Relaxed structures from a DFT study of interstitial H in amorphous In-Ga-Zn oxide (In:Ga:Zn = 5:1:6)

They can include metastable forms and reference structures, such as a clean host or a free molecule. Learned potentials proposed many of the starting structures, and made any amorphous part.

A periodic cell (Ga6HIn30O90Zn36, charge -1), relaxed in HSE06:
163
Lattice="12.7773 0 0 0 12.7773 0 0 0 12.7773" pbc="T T T"
O 12.599 4.032 0.147
In 2.004 4.633 0.062
Zn 5.186 8.654 0.055
O 7.688 0.138 0.344
Zn 4.274 11.991 0.36
In 1.119 8.551 0.505
Zn 9.139 11.6 0.623
In 8.459 5.197 0.707
O 4.319 4.098 0.84
O 7.805 7.092 0.763
O 9.314 9.726 0.794
Zn 5.07 2.33 1.11
O 10.15 1.907 1.434
O 10.535 5.59 1.364
O 2.603 12.557 1.354
Zn 11.794 12.719 1.463
O 12.58 10.837 1.633
In 2.026 1.859 1.83
O 6.798 2.272 1.788
In 11.466 3.39 1.782
In 11.096 9.377 1.795
O 5.557 8.767 1.949
O 5.393 11.954 2.037
Zn 6.893 0.385 2.117
O 0.012 1.613 2.219
O 2.027 4.194 2.155
O 1.963 8.947 2.315
O 10.11 12.119 2.277
In 6.453 6.914 2.393
Ga 3.797 4.744 2.53
O 7.469 5.004 2.54
O 4.453 6.408 2.568
O 12.31 7.611 2.736
Zn 3.726 8.274 2.707
O 3.873 1.849 2.801
Ga 11.216 6.169 3.026
Zn 1.159 10.684 2.988
Zn 5.963 10.312 3.051
Zn 9.725 1.172 3.233
Zn 7.393 3.16 3.303
In 3.704 12.35 3.308
O 11.991 4.532 3.387
O 8.007 0.278 3.729
O 10.255 9.508 3.713
O 4.105 10.305 3.799
Zn 9.094 11.255 3.765
O 9.252 3.296 3.938
Zn 1.055 4.272 3.901
O 1.595 12.388 4.049
Zn 0.133 1.072 4.132
O 7.486 10.145 4.216
O 3.885 4.238 4.29
Zn 8.48 5.326 4.28
O 9.954 6.583 4.266
O 7.258 7.142 4.271
Zn 8.755 8.377 4.271
In 0.888 7.821 4.42
Ga 4.428 2.443 4.614
O 1.353 2.501 4.621
O 3.047 7.654 4.593
O 4.871 0.521 4.826
O 11.09 1.091 4.811
O 0.603 9.941 4.756
O 6.289 2.78 4.978
O 1.289 5.751 5.161
In 7.006 0.782 5.453
In 11.335 9.787 5.511
In 3.797 9.308 5.586
In 10.27 2.991 5.694
In 3.369 5.808 5.728
O 9.599 11.157 5.794
O 12.088 7.9 5.903
Zn 10.699 6.561 6.123
In 1.275 11.577 6.053
O 8.098 5.091 6.24
Ga 1.944 2.282 6.324
O 8.682 1.503 6.44
O 3.757 2.437 6.38
O 11.208 4.678 6.439
O 5.369 5.744 6.397
In 6.921 7.082 6.366
O 8.607 8.401 6.377
In 7.604 10.288 6.371
O 3.188 11.044 6.422
Zn 6.462 4.034 6.474
Zn 4.386 12.494 6.523
In 10.473 0.021 6.724
Zn 0.287 5.173 6.742
O 5.588 8.813 6.658
O 6.429 11.969 6.74
O 12.107 11.274 6.893
O 1.434 0.667 7.039
O 2.647 8.201 7.218
O 1.022 3.44 7.413
O 10.866 1.984 7.475
O 3.178 5.122 7.714
Zn 8.878 5.285 8.04
O 10.221 6.744 8.055
Zn 4.524 2.324 8.268
O 4.327 0.363 8.355
O 5.953 3.653 8.44
Zn 4.961 5.35 8.371
In 4.357 8.55 8.414
H 6.889 1.118 8.459
O 0.71 6.124 8.467
Ga 1.384 7.869 8.545
O 8.059 10.149 8.459
In 8.589 1.692 8.61
In 12.377 2.527 8.596
O 7.498 6.755 8.588
In 8.934 8.271 8.63
Zn 12.632 10.483 8.702
Zn 5.9 12.014 8.697
O 9.797 12.76 8.836
O 1.664 11.039 8.877
In 2.221 0.279 9.015
O 8.903 3.727 9.177
In 2.044 4.351 9.233
Zn 11.748 6.595 9.234
O 12.53 8.531 9.207
O 4.728 10.361 9.293
O 2.987 2.37 9.545
O 4.874 6.889 9.503
O 0.295 0.966 9.757
O 2.596 8.357 9.898
In 9.049 11.116 10.008
O 0.222 3.77 10.107
O 11.317 10.833 10.061
Zn 7.117 3.719 10.206
Zn 6.62 6.89 10.399
O 6.893 11.878 10.441
In 2.864 10.422 10.549
In 11.405 0.033 10.61
O 9.444 8.958 10.595
Zn 10.229 4.066 10.669
O 10.919 5.866 10.805
Zn 5.96 10.202 10.796
O 7.595 1.896 10.873
Zn 3.321 6.905 10.883
O 10.834 2.141 10.968
O 2.975 4.99 11.023
Zn 11.431 9.122 10.978
O 2.679 12.527 11.094
Zn 3.369 1.597 11.318
O 6.64 5.17 11.352
O 6.693 8.571 11.42
Ga 6.653 0.509 11.629
In 0.135 2.325 11.652
O 9.66 12.367 11.652
O 1.428 10.111 12.027
O 4.465 10.373 12.112
O 4.996 1.025 12.314
O 9.143 3.816 12.273
Zn 5.019 5.337 12.317
O 12.555 0.337 12.441
In 9.166 1.724 12.381
Zn 8.425 8.543 12.361
O 4.207 7.056 12.55
O 2.081 2.455 12.565
In 11.875 6.12 12.577
Zn 1.349 11.943 12.642
O 1.131 6.541 12.745
O 11.808 8.328 12.724

A periodic cell (Ga6HIn30O90Zn36, charge -1), relaxed in r2SCAN:
163
Lattice="12.7773 0 0 0 12.7773 0 0 0 12.7773" pbc="T T T"
O 12.584 3.97 0.039
In 1.984 4.53 0.025
Zn 4.869 5.889 0.126
Zn 5.081 8.827 0.091
O 1.107 6.403 0.221
O 7.629 0.101 0.307
In 1.484 8.399 0.37
Zn 4.299 12.079 0.371
In 8.417 5.249 0.582
Zn 9.158 11.633 0.612
O 4.166 4.127 0.721
O 9.488 9.792 0.735
Zn 5.081 2.424 1.006
O 8.167 7.246 0.977
O 9.936 2.135 1.438
O 10.537 5.43 1.364
O 2.626 12.556 1.368
O 6.875 2.323 1.527
Zn 11.855 12.645 1.476
In 11.532 3.346 1.739
O 12.618 10.842 1.72
In 2.04 1.846 1.813
In 11.225 9.27 1.763
O 5.59 8.777 1.954
Zn 6.905 0.458 2.121
O 5.426 11.991 2.056
O 12.776 1.571 2.202
O 1.968 4.128 2.171
O 4.559 6.323 2.176
O 10.094 12.231 2.258
In 6.603 6.983 2.386
O 1.965 8.816 2.362
Ga 3.75 4.689 2.497
O 7.486 5.037 2.469
O 3.952 1.941 2.722
O 12.252 7.496 2.745
Zn 3.79 8.226 2.693
Zn 1.242 10.629 2.999
Zn 7.404 3.174 3.108
Ga 11.157 6.058 3.056
Zn 5.994 10.353 3.063
Zn 9.686 1.212 3.166
In 3.733 12.368 3.337
O 11.922 4.408 3.504
O 10.287 9.513 3.684
O 7.982 0.356 3.784
O 4.115 10.28 3.752
Zn 9.143 11.293 3.751
O 9.188 3.363 3.95
Zn 1.039 4.214 3.916
Zn 0.222 1.007 4.121
O 1.643 12.336 4.075
Zn 8.771 8.368 4.246
O 7.545 10.127 4.186
O 3.924 4.322 4.263
Zn 8.427 5.274 4.308
O 9.911 6.543 4.294
O 7.234 7.127 4.327
In 0.954 7.765 4.323
O 1.488 2.438 4.544
O 3.228 7.537 4.529
Ga 4.471 2.496 4.579
O 11.168 1.102 4.743
O 6.328 2.86 4.727
O 4.861 0.583 4.835
O 0.737 9.866 4.782
O 1.319 5.742 5.105
In 10.362 2.92 5.543
In 11.421 9.785 5.46
In 7.078 0.98 5.602
In 3.824 9.273 5.551
In 3.426 5.762 5.8
O 9.663 11.175 5.781
O 12.109 7.853 5.878
In 1.389 11.517 6.127
Zn 10.517 6.795 6.155
Ga 2.05 2.31 6.29
O 8.098 5.123 6.306
In 7.702 10.308 6.348
O 3.848 2.583 6.393
Zn 6.535 3.904 6.424
O 11.19 4.681 6.446
In 6.901 7.014 6.423
O 8.655 8.335 6.395
O 3.348 11.048 6.421
O 9.026 1.533 6.481
Zn 4.439 12.605 6.535
O 5.413 5.557 6.602
Zn 0.361 5.278 6.702
O 5.575 8.709 6.676
In 10.566 0.023 6.777
O 6.532 11.999 6.769
O 12.171 11.247 6.875
O 1.522 0.683 6.991
O 2.584 8.18 7.121
O 0.953 3.437 7.257
O 6.617 2.167 7.417
H 10.842 4.603 7.352
O 3.087 5.255 7.802
O 10.187 6.654 8.077
In 12.183 2.215 8.191
Zn 8.68 5.263 8.217
O 4.372 0.336 8.406
Zn 4.778 2.302 8.399
O 0.592 6.137 8.428
In 4.298 8.425 8.391
O 8.042 10.108 8.445
Ga 1.312 7.872 8.47
In 8.37 1.845 8.602
Zn 4.856 5.207 8.575
Zn 5.801 11.793 8.616
In 8.946 8.243 8.685
Zn 12.638 10.493 8.713
O 9.661 0.124 8.803
O 7.481 6.738 8.765
O 1.684 11.039 8.768
O 9.412 3.647 8.858
In 2.219 0.314 8.995
In 1.828 4.25 9.135
O 12.473 8.544 9.186
Zn 11.698 6.614 9.313
O 4.74 10.232 9.291
O 5.7 3.759 9.434
O 2.92 2.356 9.478
O 4.858 6.873 9.628
O 0.228 0.909 9.687
O 12.658 3.609 9.797
O 2.536 8.348 9.816
O 11.27 10.852 10.008
In 9.013 11.161 9.955
O 6.859 11.85 10.335
Zn 10.425 3.982 10.537
In 2.886 10.431 10.49
Zn 6.573 6.879 10.551
O 9.429 8.974 10.624
In 11.36 0.041 10.663
O 7.535 1.81 10.689
Zn 3.23 6.822 10.796
Zn 6.009 10.15 10.784
Zn 6.932 3.824 10.88
O 2.604 5.04 10.897
O 10.883 5.857 10.866
Zn 11.418 9.168 11.015
O 2.664 12.528 11.057
Zn 3.389 1.623 11.24
O 10.774 2.107 11.165
In 0.141 2.301 11.486
Ga 6.615 0.444 11.559
O 6.666 8.569 11.587
O 9.588 12.358 11.621
O 8.737 3.882 11.884
O 6.514 5.496 11.967
O 1.526 10.101 12.04
O 4.519 10.515 12.075
O 4.99 1.058 12.255
O 12.573 0.287 12.44
In 9.046 1.776 12.373
Zn 8.479 8.6 12.405
O 2.056 2.378 12.502
In 11.876 6.139 12.63
O 3.71 7.483 12.564
Zn 1.386 11.943 12.624
O 11.961 8.327 12.674

A periodic cell (Ga6HIn30O90Zn36, charge -1), relaxed in HSE06:
163
Lattice="12.7773 0 0 0 12.7773 0 0 0 12.7773" pbc="T T T"
O 12.589 3.971 0.032
In 1.973 4.542 0.024
Zn 4.891 5.843 0.125
Zn 5.083 8.807 0.098
O 1.097 6.42 0.182
O 7.658 0.137 0.302
In 1.413 8.416 0.393
Zn 4.316 12.074 0.375
In 8.417 5.248 0.578
Zn 9.171 11.638 0.605
O 4.159 4.108 0.725
O 9.473 9.79 0.753
Zn 5.075 2.406 1.012
O 8.136 7.232 0.955
O 10.543 5.457 1.342
O 9.95 2.153 1.44
O 2.639 12.564 1.369
Zn 11.877 12.637 1.482
O 6.852 2.318 1.563
In 11.545 3.354 1.722
O 12.609 10.823 1.736
In 2.043 1.844 1.79
In 11.205 9.28 1.772
O 5.572 8.756 1.975
Zn 6.912 0.456 2.128
O 5.434 11.987 2.064
O 0.015 1.582 2.194
O 1.969 4.134 2.157
O 4.583 6.289 2.197
O 10.102 12.239 2.251
In 6.608 6.978 2.388
O 1.97 8.801 2.351
Ga 3.75 4.668 2.496
O 7.503 5.045 2.462
O 3.926 1.941 2.728
Zn 3.777 8.168 2.69
O 12.25 7.515 2.751
Ga 11.159 6.07 3.035
Zn 1.253 10.611 2.995
Zn 7.404 3.189 3.119
Zn 5.975 10.335 3.081
Zn 9.699 1.217 3.162
In 3.737 12.371 3.331
O 11.933 4.427 3.458
O 10.292 9.525 3.695
O 7.993 0.371 3.796
O 4.105 10.298 3.778
Zn 9.152 11.306 3.752
Zn 1.041 4.219 3.906
O 9.182 3.386 3.973
Zn 0.229 1.036 4.114
O 1.642 12.339 4.063
O 7.55 10.15 4.198
O 3.903 4.31 4.264
Zn 8.438 5.295 4.311
O 9.926 6.552 4.288
O 7.238 7.137 4.317
In 0.934 7.761 4.341
Zn 8.767 8.387 4.268
O 3.194 7.536 4.543
O 1.475 2.455 4.572
Ga 4.463 2.487 4.584
O 11.172 1.128 4.735
O 6.316 2.852 4.731
O 4.85 0.579 4.83
O 0.742 9.862 4.775
O 1.305 5.741 5.113
In 11.438 9.804 5.449
In 10.349 2.911 5.543
In 7.082 0.988 5.605
In 3.795 9.268 5.554
In 3.416 5.752 5.792
O 9.697 11.195 5.787
O 12.096 7.879 5.87
Zn 10.533 6.789 6.149
In 1.387 11.536 6.09
Ga 2.052 2.301 6.305
O 8.07 5.153 6.305
In 7.749 10.352 6.343
O 3.846 2.568 6.391
Zn 6.527 3.911 6.414
In 6.871 7.029 6.404
O 8.606 8.359 6.397
O 3.319 11.035 6.427
O 9.036 1.533 6.478
O 11.187 4.65 6.457
Zn 4.439 12.574 6.525
O 5.396 5.566 6.584
Zn 0.381 5.244 6.723
O 5.513 8.672 6.675
In 10.584 0.042 6.793
O 6.539 12.001 6.76
O 12.194 11.25 6.86
O 1.539 0.669 6.998
O 2.566 8.189 7.145
O 0.953 3.411 7.28
O 6.642 2.166 7.409
H 10.841 4.568 7.358
O 3.068 5.222 7.78
O 10.171 6.689 8.063
In 12.204 2.182 8.208
Zn 8.675 5.29 8.198
O 4.378 0.326 8.395
Zn 4.783 2.29 8.384
O 0.59 6.135 8.434
In 4.275 8.43 8.397
O 8.073 10.135 8.431
Ga 1.31 7.864 8.491
In 8.384 1.857 8.592
Zn 4.844 5.218 8.558
Zn 5.803 11.785 8.62
In 8.915 8.255 8.678
Zn 12.649 10.5 8.707
O 9.644 0.133 8.793
O 7.472 6.757 8.77
O 1.692 11.039 8.823
O 9.386 3.667 8.863
In 2.233 0.297 9
In 1.839 4.228 9.144
O 12.475 8.547 9.192
Zn 11.685 6.621 9.29
O 4.737 10.221 9.301
O 5.694 3.759 9.403
O 2.919 2.335 9.48
O 4.841 6.873 9.613
O 0.238 0.893 9.707
O 12.678 3.58 9.794
O 2.531 8.343 9.832
In 9.028 11.178 9.941
O 11.274 10.869 9.997
O 6.865 11.852 10.345
Zn 10.411 3.978 10.539
In 2.888 10.418 10.508
Zn 6.548 6.888 10.55
O 9.425 8.985 10.605
In 11.379 0.033 10.687
O 7.552 1.818 10.684
Zn 3.229 6.819 10.812
Zn 5.997 10.163 10.8
Zn 6.927 3.814 10.861
O 2.59 5.032 10.9
O 10.902 5.85 10.855
Zn 11.408 9.167 10.994
O 2.686 12.52 11.062
Zn 3.389 1.615 11.245
O 10.786 2.099 11.172
In 0.145 2.302 11.483
Ga 6.639 0.457 11.556
O 6.666 8.577 11.583
O 9.599 12.352 11.612
O 8.751 3.875 11.905
O 6.529 5.474 11.944
O 1.538 10.096 12.06
O 4.514 10.498 12.089
O 5.008 1.051 12.249
O 12.585 0.286 12.445
In 9.066 1.785 12.376
Zn 8.475 8.606 12.402
O 2.049 2.386 12.498
In 11.873 6.143 12.611
O 3.758 7.428 12.572
Zn 1.411 11.953 12.607
O 11.94 8.334 12.678

A periodic cell (Ga6In30O90Zn36), relaxed in r2SCAN:
162
Lattice="12.7773 0 0 0 12.7773 0 0 0 12.7773" pbc="T T T"
In 1.987 4.565 0.071
Zn 4.815 5.937 0.105
O 1.089 6.426 0.123
Zn 5.042 8.915 0.074
O 7.562 0.084 0.249
O 12.508 4.023 0.306
In 1.517 8.413 0.325
Zn 4.216 12.095 0.411
In 8.338 5.297 0.616
Zn 9.122 11.649 0.552
O 9.474 9.825 0.718
O 4.188 4.156 0.762
Zn 5.07 2.437 1.012
O 8.099 7.28 1.036
O 10.164 1.846 1.151
O 2.553 12.585 1.384
Zn 11.746 0.021 1.452
O 6.891 2.337 1.535
O 10.447 5.431 1.478
In 11.23 9.343 1.746
O 12.578 10.981 1.67
In 2.006 1.882 1.91
In 11.331 3.334 1.935
O 5.569 8.834 1.93
Zn 6.786 0.453 2.05
O 5.35 11.982 2.07
O 1.981 4.199 2.222
O 4.531 6.386 2.161
O 1.935 8.883 2.314
O 10.013 12.197 2.281
O 12.727 1.584 2.358
In 6.533 7.042 2.437
Ga 3.767 4.74 2.524
O 7.485 5.056 2.558
O 3.961 1.943 2.743
Zn 3.751 8.311 2.688
Zn 9.332 1.167 2.822
O 12.274 7.457 2.785
Zn 1.211 10.678 2.954
Zn 7.384 3.197 3.144
Ga 11.142 6.077 3.149
Zn 5.985 10.368 3.082
In 3.72 12.369 3.405
O 9.414 2.997 3.559
O 10.265 9.464 3.642
O 7.831 0.274 3.749
O 11.858 4.4 3.67
Zn 9.072 11.265 3.743
O 4.112 10.26 3.755
Zn 1.024 4.256 3.938
O 1.678 12.294 4.115
Zn 8.714 8.382 4.244
O 7.516 10.087 4.217
Zn 0.359 0.986 4.259
O 4.004 4.369 4.276
Zn 8.275 5.436 4.331
O 9.889 6.508 4.389
O 7.159 7.152 4.399
In 0.967 7.76 4.366
O 3.204 7.535 4.527
O 1.585 2.508 4.565
Ga 4.466 2.527 4.605
O 6.362 2.83 4.742
O 0.71 9.874 4.729
O 4.796 0.613 4.936
O 1.287 5.728 5.196
In 10.445 2.885 5.323
In 11.425 9.81 5.388
O 11.656 1.171 5.454
In 7.029 0.912 5.619
In 3.891 9.254 5.555
O 9.669 11.143 5.718
In 3.421 5.757 5.837
O 12.128 7.899 5.907
O 8.144 4.989 6.233
Zn 10.451 7.064 6.195
In 1.403 11.397 6.2
Ga 2.05 2.393 6.343
O 9.109 1.555 6.428
O 3.864 2.709 6.436
O 8.72 8.272 6.385
In 7.74 10.257 6.395
O 3.393 11.006 6.442
Zn 6.502 3.868 6.466
Zn 4.022 0.061 6.611
O 5.445 5.529 6.631
In 6.942 6.978 6.596
Zn 0.211 5.201 6.717
O 5.601 8.69 6.721
O 1.936 0.612 6.843
O 11.223 4.176 6.763
O 6.703 11.99 6.837
In 10.556 12.708 6.797
O 12.153 11.192 6.877
O 2.547 8.185 7.109
O 6.634 2.142 7.429
O 0.945 3.405 7.398
Zn 9.454 4.88 7.644
O 3.102 5.323 7.851
O 10.261 6.609 8.083
In 11.89 2.848 8.432
O 0.564 6.092 8.446
In 4.251 8.459 8.397
O 8.203 10.022 8.444
O 4.324 0.384 8.49
Zn 4.762 2.294 8.47
Ga 1.28 7.835 8.453
Zn 5.707 11.821 8.503
In 8.354 1.773 8.561
Zn 4.884 5.259 8.604
Zn 12.567 10.442 8.712
O 1.584 11.123 8.7
O 9.681 0.106 8.762
O 7.421 6.786 8.752
In 8.973 8.121 8.81
O 9.707 3.407 8.878
In 1.956 0.449 8.972
O 12.55 0.935 8.973
In 1.918 4.287 9.214
O 12.445 8.512 9.213
O 4.673 10.282 9.271
Zn 11.722 6.589 9.406
O 2.836 2.354 9.531
O 5.635 3.753 9.453
O 4.82 6.922 9.651
O 2.483 8.392 9.799
In 9.017 11.126 9.974
O 0.063 3.698 10.093
O 11.271 10.871 10.06
O 6.85 11.858 10.262
In 2.803 10.528 10.433
In 11.346 0.136 10.504
Zn 6.552 6.943 10.528
O 7.487 1.818 10.639
Zn 10.217 4.096 10.701
O 9.447 8.942 10.699
Zn 5.951 10.196 10.745
Zn 3.19 6.887 10.802
Zn 6.825 3.855 10.909
O 2.745 5.055 10.977
O 10.844 5.889 10.963
O 2.403 12.604 10.996
O 10.758 2.192 11.069
Zn 11.424 9.194 11.079
Zn 3.273 1.599 11.287
Ga 6.536 0.431 11.494
O 6.631 8.635 11.586
O 9.593 12.419 11.567
In 12.769 2.417 11.768
O 8.642 3.88 11.94
O 6.488 5.549 11.974
O 1.46 10.124 11.995
O 4.451 10.599 12.033
O 4.931 1.06 12.244
In 9.005 1.727 12.234
O 12.519 0.361 12.339
Zn 8.424 8.626 12.442
O 1.996 2.423 12.597
O 3.672 7.561 12.572
O 11.949 8.338 12.738
Zn 1.266 11.922 12.69
In 11.836 6.148 12.761
